Relaxed surfaces of Zr2SP (R3m)

Miller indices refer to the conventional cell with roughly a = 3.7 Å, c = 18.6 Å. A slab's termination, or an adsorbate's site, needn't be the most stable one. Unless it was free, the lattice is the bulk crystal's, which may come from another functional.

A (01-15) slab (6 P, 6 S and 12 Zr atoms), relaxed in r2SCAN with the first 8 atoms held:
24
Lattice="3.6294 0 0 1.8147 8.3201 0 0 0 27.7065" pbc="T T F"
Zr 1.815 7.014 12.384
P 1.815 0.501 12.5
Zr 3.629 2.32 12.625
S 1.815 4.299 12.881
Zr 3.629 5.035 14.826
P 1.815 6.842 14.942
Zr 1.815 0.341 15.067
S 3.629 2.32 15.323
P 1.815 4.495 7.297
Zr 3.629 2.774 7.693
Zr 3.629 6.235 7.907
S 1.815 8.304 7.939
Zr 1.815 0.693 9.902
Zr 1.815 4.387 10.025
P 3.629 2.531 10.14
S 3.629 6.308 10.431
Zr 1.815 2.978 17.364
P 3.629 4.835 17.363
Zr 1.815 6.666 17.533
S 1.815 0.373 17.738
Zr 3.629 1.099 19.516
Zr 3.629 4.742 19.837
P 1.815 2.856 20.094
S 1.815 6.694 20.166

A (0001) slab (2 P, 2 S and 4 Zr atoms), relaxed in r2SCAN with the first 4 atoms held:
8
Lattice="3.6294 0 0 -1.8147 3.1431 0 0 0 26.1317" pbc="T T F"
Zr 0 2.095 10.469
S 0 0 12.168
Zr 0 2.095 13.964
P 0 0 15.441
Zr 0 0 7.648
P 1.815 1.048 8.977
Zr 1.815 1.048 17.025
S 0 2.095 18.488

A (01-18) slab (7 P, 7 S and 14 Zr atoms), relaxed in r2SCAN with the first 10 atoms held:
28
Lattice="3.6294 0 0 0 10.5846 0 0 0 28.2937" pbc="T T F"
P 1.815 9.423 11.869
Zr 0 0.579 12.411
S 1.815 2.446 13.116
Zr 1.815 5.202 13.258
P 0 6.934 13.788
Zr 1.815 8.675 14.33
S 0 10.541 15.035
Zr 0 2.713 15.178
P 1.815 4.445 15.708
Zr 0 6.186 16.25
Zr 0 2.256 7.717
P 1.815 3.994 7.765
Zr 0 5.514 8.739
S 1.815 7.474 9.229
Zr 1.815 10.2 9.502
P 0 1.303 9.981
Zr 1.815 3.138 10.373
S 0 4.938 11.204
Zr 0 7.695 11.333
S 1.815 8.094 16.912
Zr 1.815 0.142 17.149
P 0 1.975 17.615
Zr 1.815 3.767 18.286
S 0 5.64 18.828
Zr 0 8.328 18.795
P 1.815 9.857 19.763
Zr 0 1.141 19.943
S 1.815 2.815 20.687

A (0 1 -1 14) slab (9 P, 9 S and 18 Zr atoms), relaxed in r2SCAN with the first 16 atoms held:
36
Lattice="3.6294 0 0 0 16.029 0 0 0 28.144" pbc="T T F"
S 0 3.259 11.771
Zr 0 14.768 11.907
P 0 10.331 12.232
Zr 0 5.9 12.57
S 1.815 0.382 13.039
Zr 1.815 11.891 13.175
P 1.815 7.455 13.499
Zr 1.815 3.024 13.837
S 0 13.535 14.306
Zr 0 9.015 14.442
P 0 4.579 14.767
Zr 0 0.148 15.105
S 1.815 10.659 15.574
Zr 1.815 6.139 15.71
P 1.815 1.702 16.034
Zr 1.815 13.301 16.372
Zr 0 1.535 7.739
P 1.815 3.199 8.226
Zr 1.815 14.66 8.898
Zr 0 4.448 9.537
P 0 0.107 9.754
Zr 0 11.719 10.189
S 1.815 6.218 10.478
Zr 1.815 1.758 10.557
P 1.815 13.227 10.944
Zr 1.815 8.786 11.402
S 0 7.831 16.778
Zr 0 3.306 17.057
P 0 14.869 17.294
Zr 0 10.438 17.437
S 1.815 4.867 17.955
Zr 1.815 0.404 18.366
P 1.815 11.748 18.687
S 0 1.958 19.259
Zr 0 13.492 19.348
S 1.815 14.924 20.475

A (0 1 -1 11) slab (7 P, 7 S and 14 Zr atoms), relaxed in r2SCAN with the first 12 atoms held:
28
Lattice="3.6294 0 0 1.8147 13.2137 0 0 0 26.759" pbc="T T F"
P 3.629 11.037 11.351
S 3.629 3.953 11.571
Zr 3.629 6.659 12.113
Zr 1.815 12.681 12.14
P 1.815 8.295 12.888
S 1.815 1.212 13.109
Zr 1.815 3.918 13.65
Zr 3.629 9.939 13.677
P 3.629 5.554 14.426
S 1.815 11.684 14.646
Zr 3.629 1.176 15.188
Zr 1.815 7.198 15.215
Zr 3.629 1.843 7.729
P 1.815 3.545 8.058
Zr 3.629 4.922 9.234
Zr 3.629 12.26 9.183
P 3.629 0.611 9.863
S 1.815 6.776 9.994
Zr 1.815 2.329 10.517
Zr 1.815 9.425 10.677
P 1.815 2.832 15.954
S 3.629 8.981 16.118
Zr 3.629 11.645 16.524
Zr 3.629 4.499 16.869
S 1.815 6.139 17.59
P 1.815 13.069 17.644
Zr 1.815 1.657 18.129
S 3.629 3.192 19.11
